Relaxed structures from a DFT study of these cases:
- MoO2Cl2 adsorbed on a full inhibitor layer of butyl(dimethylamino)dimethylsilane (bound by SiMe2(nBu)(NMe2) → SiC8H20N* + ½ H2; 2.0 per nm²) on bare Mo(110)
- the reaction MoO2Cl2 → MoO2Cl* + Cl* at a full inhibitor layer of butyl(dimethylamino)dimethylsilane (bound by SiMe2(nBu)(NMe2) → SiC8H20N* + ½ H2; 2.0 per nm²) on bare Mo(110)
- MoO2Cl2 adsorbed on a full inhibitor layer of butyl(dimethylamino)dimethylsilane (bound by SiMe2(nBu)(NMe2) → SiC8H20N* + ½ H2; 2.0 per nm²), less one molecule per cell, on bare Mo(110)
- the reaction MoO2Cl2 → MoO2Cl* + Cl* at a full inhibitor layer of butyl(dimethylamino)dimethylsilane (bound by SiMe2(nBu)(NMe2) → SiC8H20N* + ½ H2; 2.0 per nm²), less one molecule per cell, on bare Mo(110)

They can include metastable forms and reference structures, such as a clean host or a free molecule. Learned potentials proposed many of the starting structures, and made any amorphous part.

A slab (C24Cl2H60Mo89N3O2Si3), relaxed in r2SCAN+rVV10 with the first 44 atoms held:
183
Lattice="12.9631 0 0 -6.1003 11.8623 0 0 0 27.5" pbc="T T F"
Mo 6.482 0 6
Mo 9.15 0.539 6
Mo 11.819 1.078 6
Mo 1.525 1.618 6
Mo 4.194 2.157 6
Mo 6.863 2.696 6
Mo 9.532 3.235 6
Mo -0.762 3.774 6
Mo 1.906 4.314 6
Mo 4.575 4.853 6
Mo 7.244 5.392 6
Mo -3.05 5.931 6
Mo -0.381 6.47 6
Mo 2.288 7.01 6
Mo 4.957 7.549 6
Mo 7.625 8.088 6
Mo -2.669 8.627 6
Mo 0 9.166 6
Mo 2.669 9.706 6
Mo 5.338 10.245 6
Mo -4.957 10.784 6
Mo -2.288 11.323 6
Mo 0 0 8.223
Mo 2.669 0.539 8.223
Mo 5.338 1.078 8.223
Mo 8.007 1.618 8.223
Mo 10.676 2.157 8.223
Mo 0.381 2.696 8.223
Mo 3.05 3.235 8.223
Mo 5.719 3.774 8.223
Mo 8.388 4.314 8.223
Mo -1.906 4.853 8.223
Mo 0.763 5.392 8.223
Mo 3.431 5.931 8.223
Mo 6.1 6.47 8.223
Mo 8.769 7.01 8.223
Mo -1.525 7.549 8.223
Mo 1.144 8.088 8.223
Mo 3.813 8.627 8.223
Mo 6.482 9.166 8.223
Mo -3.813 9.706 8.223
Mo -1.144 10.245 8.223
Mo 1.525 10.784 8.223
Mo 4.194 11.323 8.223
Mo 9.541 3.215 10.432
Mo 2.293 7.015 10.449
Mo 4.932 7.567 10.436
Mo 9.169 0.549 10.466
Mo 11.833 1.075 10.467
Mo 1.524 1.617 10.467
Mo 4.207 2.17 10.464
Mo 6.876 2.693 10.452
Mo -0.785 3.776 10.46
Mo 1.897 4.317 10.455
Mo 4.574 4.866 10.46
Mo 7.224 5.384 10.459
Mo 9.907 5.922 10.468
Mo -0.357 6.465 10.455
Mo 7.615 8.083 10.484
Mo -2.676 8.621 10.465
Mo -0.01 9.159 10.472
Mo 2.648 9.699 10.46
Mo 5.352 10.252 10.459
Mo -4.961 10.773 10.463
Mo -2.291 11.324 10.468
Mo 0.371 11.86 10.457
Mo 2.684 0.544 12.597
Mo 5.324 1.06 12.587
Mo 8.006 1.598 12.576
Mo 0.443 2.672 12.586
Mo 3.068 3.271 12.59
Mo 8.334 4.306 12.56
Mo -1.904 4.856 12.585
Mo 0.768 5.417 12.569
Mo 3.448 5.96 12.564
Mo 6.118 6.431 12.637
Mo -1.601 7.544 12.579
Mo 3.829 8.636 12.563
Mo 6.51 9.174 12.609
Mo -3.812 9.671 12.628
Mo 1.509 10.791 12.57
Mo 4.222 11.324 12.582
Mo -0.002 0.026 12.666
Mo 10.667 2.146 12.692
Mo 5.663 3.74 12.711
Mo 8.712 6.985 12.652
Mo 1.134 8.141 12.726
Mo -1.132 10.233 12.651
C 7.582 5.747 14.378
C -1.926 9.047 14.397
C 0.588 1.198 14.526
H 8.281 4.834 14.493
H -2.182 7.918 14.452
H 0.809 2.318 14.596
H 3.416 2.999 14.888
H 10.587 4.409 14.931
H 8.194 6.523 14.902
H -2.856 9.451 14.862
H 1.5 0.797 15.007
N 5.411 3.717 15.031
H 5.238 1.618 15.094
N 10.866 2.307 15.064
H 3.554 4.777 15.111
N 0.965 8.271 15.103
H 4.426 11.114 15.146
H -0.682 3.9 15.205
H 0.288 6.253 15.224
H 2.051 6.466 15.234
H 6.42 9.779 15.239
H 6.886 2.212 15.343
H 3.052 8.586 15.289
H 9.147 1.088 15.35
H 8.862 2.836 15.356
C 3.979 3.816 15.392
H 2.087 10.067 15.356
C -1.721 3.685 15.456
H 4.572 6.896 15.487
C 5.842 2.407 15.568
C 1.106 6.877 15.599
Si 12.099 1.116 15.707
C 9.547 2.049 15.68
Si 6.356 5.156 15.685
Si -0.596 9.036 15.716
C 2.118 9.021 15.666
H 0.215 11.408 15.847
C 5.118 11.338 15.976
H 4.025 0.054 16.102
C 6.005 10.113 16.207
C 5.195 6.474 16.278
H 3.83 3.664 16.466
H -1.867 3.847 16.531
C -0.32 10.713 16.502
H 5.67 2.352 16.649
H 8.252 8.538 16.578
H 5.378 9.291 16.563
H 1.111 6.838 16.689
H -1.477 6.924 16.712
H 5.817 7.284 16.664
H -5.089 11.038 16.744
H 9.606 2.069 16.778
H 9.253 5.356 16.81
H 2.131 8.957 16.763
C -1.681 11.303 16.922
H 4.478 11.49 16.857
H 7.594 3.477 17.037
H 4.575 6.111 17.101
C -1.224 7.919 17.087
H -2.429 10.512 17.065
C 7.292 4.515 17.193
C 7.165 10.32 17.173
H 0.085 2.749 17.339
O 1.556 4.457 17.307
C -0.402 1.776 17.399
H 0.306 10.565 17.391
H -2.139 8.342 17.506
C 7.893 9.025 17.492
C 8.533 5.295 17.636
H 2.809 1.562 17.742
H 0.291 1.103 17.904
H 8.276 6.331 17.88
H -0.511 7.794 17.906
H 11.684 1.875 18.047
H 6.561 4.48 18.012
H 7.23 8.327 18.008
H 5.249 1.019 18.142
H -4.211 9.196 18.144
H 6.797 10.767 18.103
C 4.471 0.251 18.212
C 3.134 0.892 18.546
H -1.702 5.263 18.469
H 9.404 3.594 18.616
H 2.358 0.131 18.671
O 3.943 4.244 18.805
C 9.209 4.649 18.844
Mo 2.31 4.729 18.814
H -1.319 11.452 19.029
C -2.456 5.329 19.258
Cl 2.153 6.961 19.326
H 3.18 1.475 19.466
H -2.615 6.39 19.467
H 8.504 4.646 19.682
H -2.031 4.87 20.151
Cl 1.124 3.706 20.475

A slab (C24Cl2H60Mo89N3O2Si3), relaxed in r2SCAN+rVV10 with the first 44 atoms held:
183
Lattice="12.9631 0 0 -6.1003 11.8623 0 0 0 27.5" pbc="T T F"
Mo 6.482 0 6
Mo 9.15 0.539 6
Mo 11.819 1.078 6
Mo 1.525 1.618 6
Mo 4.194 2.157 6
Mo 6.863 2.696 6
Mo 9.532 3.235 6
Mo -0.762 3.774 6
Mo 1.906 4.314 6
Mo 4.575 4.853 6
Mo 7.244 5.392 6
Mo -3.05 5.931 6
Mo -0.381 6.47 6
Mo 2.288 7.01 6
Mo 4.957 7.549 6
Mo 7.625 8.088 6
Mo -2.669 8.627 6
Mo 0 9.166 6
Mo 2.669 9.706 6
Mo 5.338 10.245 6
Mo -4.957 10.784 6
Mo -2.288 11.323 6
Mo 0 0 8.223
Mo 2.669 0.539 8.223
Mo 5.338 1.078 8.223
Mo 8.007 1.618 8.223
Mo 10.676 2.157 8.223
Mo 0.381 2.696 8.223
Mo 3.05 3.235 8.223
Mo 5.719 3.774 8.223
Mo 8.388 4.314 8.223
Mo -1.906 4.853 8.223
Mo 0.763 5.392 8.223
Mo 3.431 5.931 8.223
Mo 6.1 6.47 8.223
Mo 8.769 7.01 8.223
Mo -1.525 7.549 8.223
Mo 1.144 8.088 8.223
Mo 3.813 8.627 8.223
Mo 6.482 9.166 8.223
Mo -3.813 9.706 8.223
Mo -1.144 10.245 8.223
Mo 1.525 10.784 8.223
Mo 4.194 11.323 8.223
Mo 9.542 3.211 10.433
Mo 4.931 7.562 10.432
Mo 6.471 -0.001 10.457
Mo 9.168 0.546 10.47
Mo 11.831 1.074 10.465
Mo 1.523 1.618 10.464
Mo 4.208 2.171 10.47
Mo 6.878 2.692 10.456
Mo -0.785 3.779 10.455
Mo 1.895 4.319 10.455
Mo 4.578 4.866 10.464
Mo 7.226 5.379 10.46
Mo 9.908 5.923 10.466
Mo -0.361 6.474 10.46
Mo 2.29 7.013 10.453
Mo 7.611 8.08 10.477
Mo -2.671 8.627 10.47
Mo -0.008 9.167 10.469
Mo 2.647 9.701 10.462
Mo 5.348 10.246 10.457
Mo -4.954 10.773 10.466
Mo -2.284 11.335 10.459
Mo -0.009 0.018 12.647
Mo 2.668 0.555 12.607
Mo 5.321 1.067 12.589
Mo 8.006 1.599 12.582
Mo 0.439 2.676 12.577
Mo 3.071 3.276 12.586
Mo 8.337 4.306 12.565
Mo -1.913 4.855 12.566
Mo 0.761 5.41 12.586
Mo 3.463 5.945 12.561
Mo 6.131 6.434 12.639
Mo 8.735 7.006 12.644
Mo -1.61 7.567 12.587
Mo 3.84 8.625 12.572
Mo 6.506 9.161 12.594
Mo -3.828 9.688 12.603
Mo 1.505 10.783 12.582
Mo 4.226 11.311 12.587
Mo 10.677 2.136 12.699
Mo 5.667 3.747 12.732
Mo 1.152 8.124 12.705
Mo -1.13 10.234 12.662
C 7.635 5.776 14.36
C 0.642 1.161 14.479
H 8.34 4.864 14.477
C -1.75 9.083 14.494
H 0.8 2.291 14.57
H -1.997 7.965 14.558
H 8.267 6.566 14.846
H 3.355 3.313 14.91
H 1.264 5.868 14.892
H 1.572 0.807 14.968
H -2.239 4.365 15.01
H -2.658 9.491 14.98
H 4.956 10.682 15.025
N 10.94 2.256 15.073
N 5.409 3.851 15.072
H 3.659 5.077 15.082
H -0.454 6.344 15.098
N 0.93 7.962 15.054
H 5.059 1.778 15.225
H -0.563 3.804 15.244
H 9.178 1.094 15.325
H 2.961 7.482 15.304
H 0.921 11.255 15.322
H 6.751 2.241 15.441
H 8.954 2.847 15.388
C 3.987 4.085 15.399
C 0.569 6.57 15.403
H 2.612 9.213 15.405
C -1.602 3.609 15.505
H 5.013 7.263 15.618
H 7.066 9.069 15.598
Si 12.151 1.011 15.666
C 9.614 2.028 15.685
C 5.728 2.529 15.669
Si 6.454 5.224 15.714
C 2.249 8.221 15.681
Si -0.329 9.113 15.714
H -5.157 10.614 15.898
C 5.164 11.233 15.958
C 0.395 10.784 16.165
H -0.507 11.403 16.297
C 5.446 6.63 16.394
C 7.255 9.805 16.394
H 4.189 11.474 16.396
H 3.807 3.981 16.474
H 0.685 6.374 16.473
H -1.726 3.734 16.588
H 9.369 5.375 16.714
H 9.68 2.007 16.782
H 5.567 2.536 16.754
H 2.198 8.129 16.774
C 5.921 10.316 16.93
H 7.712 3.49 17.001
H 6.141 7.247 16.971
H 4.672 6.29 17.084
H -1.627 7.532 17.137
H -3.952 8.706 17.072
H 7.651 1.108 17.25
C 7.426 4.529 17.173
H 5.288 9.458 17.185
H 2.269 10.523 17.217
H 0.208 2.555 17.347
C -0.966 8.382 17.32
C -0.252 1.567 17.366
O 1.514 4.4 17.41
C 1.249 10.854 17.44
C 8.126 9.197 17.483
C 8.681 5.313 17.568
H 0.503 0.87 17.741
H 8.427 6.349 17.818
H -1.554 9.144 17.843
H 6.091 10.849 17.872
C 7.409 0.392 18.04
H 6.725 4.498 18.019
H -0.183 8.049 18.005
H 11.897 1.579 18.098
H 7.573 8.458 18.07
H -4.5 9.967 18.183
H 0.875 10.162 18.203
H -1.541 5.373 18.275
H 6.414 0.672 18.404
H 9.624 3.63 18.515
C 9.416 4.681 18.75
H 9.434 0.285 18.806
O 3.968 4.304 18.804
Mo 2.312 4.691 18.892
C -2.25 5.393 19.108
C 8.425 0.508 19.168
H -2.43 6.441 19.358
Cl 2.047 6.899 19.454
H 8.437 1.511 19.598
H 8.745 4.666 19.616
H -1.759 4.924 19.963
H 2.104 11.664 19.971
Cl 1.261 3.553 20.568

A slab (C24Cl2H60Mo89N3O2Si3, net moment 0.8 μB), relaxed in r2SCAN+rVV10 with the first 44 atoms held:
183
Lattice="12.9631 0 0 -6.1003 11.8623 0 0 0 27.5" pbc="T T F"
Mo 6.482 0 6
Mo 9.15 0.539 6
Mo 11.819 1.078 6
Mo 1.525 1.618 6
Mo 4.194 2.157 6
Mo 6.863 2.696 6
Mo 9.532 3.235 6
Mo -0.762 3.774 6
Mo 1.906 4.314 6
Mo 4.575 4.853 6
Mo 7.244 5.392 6
Mo -3.05 5.931 6
Mo -0.381 6.47 6
Mo 2.288 7.01 6
Mo 4.957 7.549 6
Mo 7.625 8.088 6
Mo -2.669 8.627 6
Mo 0 9.166 6
Mo 2.669 9.706 6
Mo 5.338 10.245 6
Mo -4.957 10.784 6
Mo -2.288 11.323 6
Mo 0 0 8.223
Mo 2.669 0.539 8.223
Mo 5.338 1.078 8.223
Mo 8.007 1.618 8.223
Mo 10.676 2.157 8.223
Mo 0.381 2.696 8.223
Mo 3.05 3.235 8.223
Mo 5.719 3.774 8.223
Mo 8.388 4.314 8.223
Mo -1.906 4.853 8.223
Mo 0.763 5.392 8.223
Mo 3.431 5.931 8.223
Mo 6.1 6.47 8.223
Mo 8.769 7.01 8.223
Mo -1.525 7.549 8.223
Mo 1.144 8.088 8.223
Mo 3.813 8.627 8.223
Mo 6.482 9.166 8.223
Mo -3.813 9.706 8.223
Mo -1.144 10.245 8.223
Mo 1.525 10.784 8.223
Mo 4.194 11.323 8.223
Mo 9.542 3.216 10.43
Mo 2.293 7.014 10.449
Mo 4.932 7.567 10.436
Mo 9.17 0.549 10.467
Mo 11.834 1.075 10.466
Mo 1.525 1.618 10.468
Mo 4.207 2.169 10.466
Mo 6.877 2.692 10.45
Mo -0.784 3.776 10.46
Mo 1.897 4.317 10.455
Mo 4.574 4.866 10.461
Mo 7.224 5.384 10.458
Mo 9.907 5.922 10.468
Mo -0.356 6.465 10.455
Mo 7.613 8.082 10.485
Mo -2.676 8.62 10.464
Mo -0.011 9.159 10.471
Mo 2.648 9.699 10.462
Mo 5.352 10.252 10.459
Mo -4.961 10.773 10.464
Mo -2.29 11.324 10.469
Mo 0.371 11.859 10.457
Mo 2.681 0.544 12.6
Mo 5.324 1.06 12.588
Mo 8.009 1.599 12.575
Mo 0.443 2.672 12.585
Mo 3.068 3.27 12.594
Mo 8.334 4.305 12.558
Mo -1.905 4.856 12.585
Mo 0.766 5.418 12.572
Mo 3.448 5.96 12.562
Mo 6.119 6.429 12.638
Mo -1.602 7.544 12.575
Mo 3.827 8.634 12.563
Mo 6.51 9.174 12.61
Mo -3.812 9.67 12.628
Mo -1.135 10.233 12.649
Mo 1.508 10.791 12.57
Mo 4.223 11.326 12.584
Mo -0.001 0.026 12.665
Mo 10.668 2.146 12.692
Mo 5.667 3.741 12.703
Mo 8.711 6.983 12.652
Mo 1.131 8.144 12.727
C 7.582 5.741 14.376
H -2.186 7.912 14.448
C -1.936 9.042 14.391
C 0.588 1.2 14.524
H 8.274 4.824 14.492
H 0.801 2.32 14.602
H 3.407 3.002 14.837
H 10.608 4.415 14.922
H 8.195 6.51 14.908
H -2.869 9.442 14.857
H 1.499 0.802 15.01
N 5.405 3.713 15.009
H 5.219 1.614 15.073
N 10.864 2.308 15.051
H 3.552 4.786 15.068
N 0.948 8.259 15.091
H 4.403 11.112 15.099
H -0.666 3.886 15.211
H 0.254 6.244 15.182
H 2.02 6.445 15.216
H 6.397 9.77 15.186
H 9.139 1.098 15.341
H 6.869 2.201 15.345
H 8.862 2.848 15.346
C 3.968 3.82 15.347
H 3.037 8.559 15.281
C -1.71 3.682 15.449
H 2.08 10.043 15.382
H 4.554 6.876 15.473
C 5.822 2.401 15.555
C 1.073 6.858 15.573
Si 12.088 1.105 15.696
C 9.543 2.058 15.669
Si 6.349 5.148 15.681
Si -0.608 9.031 15.715
C 2.106 8.991 15.67
H 0.205 11.403 15.839
C 5.097 11.326 15.932
H 4.009 0.043 16.077
C 5.979 10.097 16.156
C 5.185 6.466 16.263
H 3.799 3.663 16.418
H -1.862 3.844 16.522
H 8.227 8.52 16.518
H 5.348 9.273 16.503
C -0.332 10.71 16.494
H 5.633 2.349 16.632
H 5.808 7.284 16.632
H 1.065 6.804 16.662
H -1.488 6.919 16.709
H -5.119 11.021 16.707
H 9.604 2.079 16.767
H 9.246 5.337 16.812
H 2.121 8.902 16.765
H 4.455 11.47 16.812
C -1.698 11.297 16.903
H 7.58 3.464 17.03
H -2.444 10.503 17.044
H 4.575 6.11 17.097
C -1.24 7.915 17.081
C 7.136 10.296 17.127
O 1.481 4.402 17.187
C 7.28 4.502 17.186
C -0.436 1.739 17.399
H 0.051 2.713 17.359
C 7.869 9.001 17.436
H 0.288 10.565 17.387
H -2.158 8.337 17.495
C 8.519 5.282 17.634
H 2.753 1.526 17.702
H 0.251 1.062 17.906
H 8.263 6.32 17.871
H -0.53 7.794 17.904
H 11.642 1.827 18.037
H 6.544 4.468 18.001
H 7.21 8.298 17.95
H 5.203 1.032 18.12
H -4.235 9.172 18.087
H 6.765 10.732 18.06
C 4.438 0.252 18.19
C 3.088 0.871 18.514
H -1.723 5.262 18.488
H 2.328 0.096 18.646
H 9.385 3.586 18.629
O 3.917 4.237 18.697
Mo 2.263 4.678 18.69
C 9.187 4.642 18.85
H -1.345 11.461 19.011
C -2.484 5.326 19.271
Cl 2.021 6.908 19.255
H 3.121 1.466 19.427
H -2.647 6.386 19.481
H 8.474 4.642 19.681
H -2.062 4.868 20.167
Cl 1.083 3.686 20.395

A slab (C24Cl2H60Mo89N3O2Si3), relaxed in r2SCAN+rVV10 with the first 44 atoms held:
183
Lattice="12.9631 0 0 -6.1003 11.8623 0 0 0 27.5" pbc="T T F"
Mo 6.482 0 6
Mo 9.15 0.539 6
Mo 11.819 1.078 6
Mo 1.525 1.618 6
Mo 4.194 2.157 6
Mo 6.863 2.696 6
Mo 9.532 3.235 6
Mo -0.762 3.774 6
Mo 1.906 4.314 6
Mo 4.575 4.853 6
Mo 7.244 5.392 6
Mo -3.05 5.931 6
Mo -0.381 6.47 6
Mo 2.288 7.01 6
Mo 4.957 7.549 6
Mo 7.625 8.088 6
Mo -2.669 8.627 6
Mo 0 9.166 6
Mo 2.669 9.706 6
Mo 5.338 10.245 6
Mo -4.957 10.784 6
Mo -2.288 11.323 6
Mo 0 0 8.223
Mo 2.669 0.539 8.223
Mo 5.338 1.078 8.223
Mo 8.007 1.618 8.223
Mo 10.676 2.157 8.223
Mo 0.381 2.696 8.223
Mo 3.05 3.235 8.223
Mo 5.719 3.774 8.223
Mo 8.388 4.314 8.223
Mo -1.906 4.853 8.223
Mo 0.763 5.392 8.223
Mo 3.431 5.931 8.223
Mo 6.1 6.47 8.223
Mo 8.769 7.01 8.223
Mo -1.525 7.549 8.223
Mo 1.144 8.088 8.223
Mo 3.813 8.627 8.223
Mo 6.482 9.166 8.223
Mo -3.813 9.706 8.223
Mo -1.144 10.245 8.223
Mo 1.525 10.784 8.223
Mo 4.194 11.323 8.223
Mo 9.174 0.551 10.448
Mo 4.208 2.139 10.421
Mo 6.875 2.7 10.44
Mo 9.536 3.228 10.432
Mo 1.931 4.262 10.429
Mo 4.583 4.843 10.444
Mo -0.389 6.494 10.44
Mo 5.343 10.243 10.448
Mo -4.972 10.773 10.414
Mo 11.832 1.086 10.463
Mo 1.519 1.616 10.499
Mo -0.796 3.747 10.473
Mo 7.236 5.408 10.458
Mo -3.033 5.941 10.484
Mo 2.279 6.996 10.469
Mo 4.922 7.545 10.479
Mo 7.614 8.083 10.468
Mo -2.661 8.645 10.475
Mo -0.031 9.17 10.497
Mo 2.662 9.699 10.459
Mo -2.294 11.32 10.489
Mo 0.378 11.851 10.455
Mo 2.69 0.525 12.538
Mo 8.007 1.662 12.55
Mo 5.639 3.77 12.537
Mo 0.656 5.302 12.541
Mo 5.324 1.107 12.581
Mo 3.047 3.265 12.631
Mo 8.309 4.331 12.579
Mo -1.956 4.803 12.598
Mo 8.787 7.001 12.583
Mo 1.16 8.194 12.65
Mo 3.859 8.674 12.64
Mo 6.495 9.153 12.579
Mo -3.79 9.667 12.593
Mo 1.557 10.828 12.564
Mo 4.204 11.314 12.565
Mo 6.859 11.82 12.62
Mo 10.623 2.143 12.727
Mo 3.425 5.937 12.652
Mo 6.139 6.433 12.694
Mo 0.38 2.554 12.797
Mo -1.426 7.561 12.813
Mo -1.16 10.301 12.79
O 2.795 7.468 13.974
C 7.773 5.975 14.364
O 0.113 7.854 14.353
C -2.446 9.127 14.419
H 6.321 1.178 14.528
H 8.093 4.902 14.577
Mo 1.252 6.239 14.576
H 8.713 6.546 14.648
H -3.564 9.218 14.599
H -5.785 11.817 14.643
C 0.161 1.082 14.672
H -2.26 8.051 14.712
Cl 1.921 3.659 14.83
H 10.251 4.463 14.788
H 1.689 11.118 14.77
N 10.449 2.36 15.079
N -0.411 11.103 15.105
H 4.629 1.081 15.174
H 1.075 1.38 15.196
H 8.411 2.885 15.193
H -1.055 3.903 15.192
C 5.64 0.688 15.281
H 6.14 3.731 15.324
H 8.736 1.158 15.387
C 10.85 3.746 15.39
H 1.006 9.553 15.354
C 0.935 10.633 15.437
H 5.803 8.58 15.53
H 3.83 11.338 15.451
C 9.099 2.155 15.634
H 4.398 3.658 15.593
H 5.425 10.698 15.562
H 2.829 0.205 15.666
Si 11.666 1.224 15.812
N 5.245 5.568 15.842
Si -1.75 10.14 15.82
C 5.323 4.117 15.949
Si 6.8 6.357 15.927
H 7.501 8.724 15.977
C 4.746 11.403 16.055
H 6.051 1.014 16.247
C 6.575 8.184 16.196
H 10.66 4.002 16.439
H 3.219 5.599 16.399
H 1.226 10.945 16.449
H 4.033 7.169 16.468
C -3.025 11.349 16.459
Cl 0.145 5.729 16.641
H -3.964 10.814 16.645
H 9.093 2.283 16.726
C 4.161 6.102 16.653
H 3.217 2.197 16.949
H -0.453 8.318 16.914
H 5.499 3.779 16.985
H -3.217 6.393 17.006
H 7.975 4.571 17.155
H 6.292 8.4 17.23
C -1.105 9.131 17.238
H -0.08 2.785 17.32
C 7.744 5.621 17.384
H 4.109 9.842 17.384
C -0.798 1.973 17.458
C 4.462 10.878 17.47
C 3.533 0.228 17.729
H 4.317 5.942 17.733
H 2.554 11.859 17.676
H 4.627 0.315 17.763
H 1.852 1.557 17.818
C 2.941 1.627 17.843
C 9.025 6.328 17.833
H -1.952 8.678 17.758
H 11.317 2.379 18.013
H -0.569 9.748 17.965
H 5.399 10.821 18.037
H -0.335 1.21 18.09
H 8.794 7.363 18.115
H 7.045 5.582 18.232
C 3.438 11.657 18.289
H 9.944 0.773 18.564
H -2.831 11.498 18.611
H 10.006 4.625 18.696
H -1.309 6.522 18.85
C 9.687 5.625 19.017
C 3.386 2.378 19.087
H 4.473 2.497 19.11
H 2.942 3.375 19.124
H 2.546 9.954 19.287
C 3.023 10.902 19.545
C -2.09 6.38 19.599
H 8.93 5.465 19.794
H 3.095 1.848 19.997
H -2.396 7.366 19.961
H 2.32 11.478 20.149
H 3.89 10.675 20.17
H -1.651 5.84 20.441

A slab (C16Cl2H40Mo89N2O2Si2), relaxed in r2SCAN+rVV10 with the first 44 atoms held:
153
Lattice="12.9631 0 0 -6.1003 11.8623 0 0 0 25" pbc="T T F"
Mo 6.482 0 6
Mo 9.15 0.539 6
Mo 11.819 1.078 6
Mo 1.525 1.618 6
Mo 4.194 2.157 6
Mo 6.863 2.696 6
Mo 9.532 3.235 6
Mo -0.762 3.774 6
Mo 1.906 4.314 6
Mo 4.575 4.853 6
Mo 7.244 5.392 6
Mo -3.05 5.931 6
Mo -0.381 6.47 6
Mo 2.288 7.01 6
Mo 4.957 7.549 6
Mo 7.625 8.088 6
Mo -2.669 8.627 6
Mo 0 9.166 6
Mo 2.669 9.706 6
Mo 5.338 10.245 6
Mo -4.957 10.784 6
Mo -2.288 11.323 6
Mo 0 0 8.223
Mo 2.669 0.539 8.223
Mo 5.338 1.078 8.223
Mo 8.007 1.618 8.223
Mo 10.676 2.157 8.223
Mo 0.381 2.696 8.223
Mo 3.05 3.235 8.223
Mo 5.719 3.774 8.223
Mo 8.388 4.314 8.223
Mo -1.906 4.853 8.223
Mo 0.763 5.392 8.223
Mo 3.431 5.931 8.223
Mo 6.1 6.47 8.223
Mo 8.769 7.01 8.223
Mo -1.525 7.549 8.223
Mo 1.144 8.088 8.223
Mo 3.813 8.627 8.223
Mo 6.482 9.166 8.223
Mo -3.813 9.706 8.223
Mo -1.144 10.245 8.223
Mo 1.525 10.784 8.223
Mo 4.194 11.323 8.223
Mo 9.541 3.205 10.429
Mo 4.577 4.866 10.446
Mo 4.944 7.57 10.43
Mo 9.162 0.546 10.464
Mo 11.831 1.079 10.466
Mo 1.521 1.613 10.458
Mo 4.198 2.151 10.462
Mo 6.874 2.695 10.481
Mo -0.783 3.778 10.457
Mo 1.904 4.309 10.451
Mo 7.248 5.404 10.471
Mo -3.038 5.93 10.462
Mo -0.359 6.47 10.456
Mo 2.287 7.009 10.452
Mo 7.614 8.073 10.47
Mo -2.675 8.619 10.479
Mo -0.011 9.159 10.469
Mo 2.644 9.702 10.464
Mo 5.344 10.248 10.451
Mo -4.952 10.776 10.465
Mo -2.283 11.331 10.45
Mo 0.374 11.858 10.474
Mo 3.446 5.894 12.546
Mo 12.945 0.023 12.622
Mo 2.658 0.546 12.622
Mo 5.255 1.003 12.604
Mo 0.46 2.678 12.587
Mo 3.132 3.257 12.588
Mo 5.706 3.706 12.641
Mo 8.428 4.369 12.58
Mo -1.881 4.852 12.584
Mo 0.793 5.359 12.59
Mo -1.554 7.549 12.594
Mo 3.793 8.652 12.552
Mo 6.474 9.183 12.592
Mo -3.842 9.696 12.557
Mo 1.497 10.815 12.58
Mo 4.194 11.34 12.568
Mo 7.981 1.635 12.665
Mo 10.688 2.127 12.693
Mo 6.05 6.516 12.663
Mo 1.187 8.07 12.685
Mo -1.12 10.176 12.683
Mo 8.742 6.977 12.804
O 7.281 3.33 14.015
C 0.69 1.138 14.454
H 0.834 2.266 14.576
H -1.627 7.83 14.636
C -1.463 8.95 14.562
Mo 7.441 5.294 14.747
O 5.835 6.121 14.661
H 1.63 0.764 14.911
H 1.701 5.905 15
H 6.763 9.742 14.95
H 4.58 10.958 15.042
H 1.056 11.247 15.039
H 5.999 1.511 15.063
N 10.915 2.084 15.087
H 10.52 4.17 15.072
N 1.261 7.979 15.076
H -2.371 9.314 15.061
H 3.352 7.647 15.174
H 9.299 0.719 15.329
H -0.728 3.743 15.3
H -0.02 6.291 15.268
Cl 8.851 7.144 15.302
H 2.861 9.359 15.251
H 8.853 2.43 15.434
C 1.002 6.588 15.514
C -1.751 3.462 15.556
C 2.605 8.348 15.574
Si 12.215 0.927 15.65
C 9.614 1.696 15.694
Si -0.024 9.097 15.726
H -4.056 10.062 15.844
H -1.475 11.476 15.782
H 5.507 8.953 15.894
C 6.176 9.819 15.891
C 5.32 11.09 15.852
H 3.723 1.992 15.995
C 0.604 10.842 15.963
C 5.788 1.361 16.138
H 4.854 3.305 16.346
C -0.58 11.744 16.362
C 4.631 2.255 16.549
H 6.706 1.671 16.649
H 11.055 3.56 16.636
H 1.16 6.471 16.594
H 2.655 8.296 16.672
H 1.391 10.886 16.726
H 9.679 1.678 16.792
C -4.456 10.368 16.815
H 4.726 11.143 16.776
H -4.516 11.457 16.806
Cl 7.968 4.42 16.908
C 7.162 9.693 17.056
H 7.342 8.63 17.231
C -0.275 1.519 17.373
H 0.354 2.412 17.352
H -1.032 7.515 17.392
C -0.515 8.476 17.428
H -0.834 11.569 17.415
H 4.42 2.157 17.618
H -3.73 10.089 17.581
H 0.269 0.744 17.916
H -1.207 9.195 17.874
H 11.797 1.752 17.963
H 6.698 10.08 17.971
H 0.337 8.384 18.107
